Relaxed surfaces of Th3As5S (C2/m)

Miller indices refer to the conventional cell with roughly a = 17.3 Å, b = 5.7 Å, c = 8.6 Å, beta = 90.1°. A slab's termination, or an adsorbate's site, needn't be the most stable one. Unless it was free, the lattice is the bulk crystal's, which may come from another functional.

A (001) slab with H added as an adsorbate (10 As, 1 H, 2 S and 6 Th atoms), relaxed in RPBE with the first 12 atoms held:
19
Lattice="5.7974 0 0 2.8987 8.704 0 0 0 21.9762" pbc="T T F"
As 2.899 1.46 6.453
As 2.899 7.206 6.454
S 5.797 4.335 6.586
Th 5.798 1.428 7.316
Th 2.899 4.334 7.333
Th 5.797 7.238 7.318
As 1.448 2.874 9.738
As 4.352 2.873 9.737
As 4.344 5.792 9.739
As 7.248 5.792 9.738
As 4.342 8.685 9.738
As 7.253 8.685 9.739
Th 2.899 1.425 12.055
Th 5.797 4.422 12.075
Th 2.898 7.159 12.092
S 2.898 4.323 12.888
As 5.798 1.457 13.025
As 5.797 7.239 13.024
H 5.8 1.439 14.56

A (001) slab with OH added as an adsorbate (10 As, 1 H, 1 O, 2 S and 6 Th atoms), relaxed in RPBE with the first 12 atoms held:
20
Lattice="5.7974 0 0 2.8987 8.704 0 0 0 21.9762" pbc="T T F"
As 2.899 1.46 6.453
As 2.899 7.206 6.454
S 5.797 4.335 6.586
Th 5.798 1.428 7.316
Th 2.899 4.334 7.333
Th 5.797 7.238 7.318
As 1.448 2.874 9.738
As 4.352 2.873 9.737
As 4.344 5.792 9.739
As 7.248 5.792 9.738
As 4.342 8.685 9.738
As 7.253 8.685 9.739
Th 2.896 1.461 12.109
Th 2.898 7.204 12.113
Th 5.795 4.332 12.579
S 2.897 4.331 12.903
As 5.796 1.333 12.959
As 5.797 7.333 12.958
O 5.797 4.332 14.668
H 5.824 4.328 15.633

A (001) slab (10 As, 2 S and 6 Th atoms), relaxed in RPBE with the first 12 atoms held:
18
Lattice="5.7974 0 0 2.8987 8.704 0 0 0 21.9762" pbc="T T F"
As 2.899 1.46 6.453
As 2.899 7.206 6.454
S 5.797 4.335 6.586
Th 5.798 1.428 7.316
Th 2.899 4.334 7.333
Th 5.797 7.238 7.318
As 1.448 2.874 9.738
As 4.352 2.873 9.737
As 4.344 5.792 9.739
As 7.248 5.792 9.738
As 4.342 8.685 9.738
As 7.253 8.685 9.739
Th 2.898 1.431 12.148
Th 5.798 4.332 12.136
Th 2.9 7.234 12.151
S 2.899 4.332 12.883
As 5.797 1.458 13.016
As 5.799 7.208 13.016
